Relaxed crystal structures

AgBi3Te5 (P3m1), relaxed in r2SCAN+rVV10:
{"group": "P3m1", "cell": {"a": 4.406, "c": 17.277}, "sites": [["Te", "1a", 0, 0, 0], ["Bi", "1b", "1/3", "2/3", 0.0986], ["Te", "1c", "2/3", "1/3", 0.215], ["Ag", "1a", 0, 0, 0.2898], ["Te", "1b", "1/3", "2/3", 0.3999], ["Bi", "1c", "2/3", "1/3", 0.5035], ["Te", "1a", 0, 0, 0.6171], ["Bi", "1b", "1/3", "2/3", 0.7387], ["Te", "1c", "2/3", "1/3", 0.8369]]}
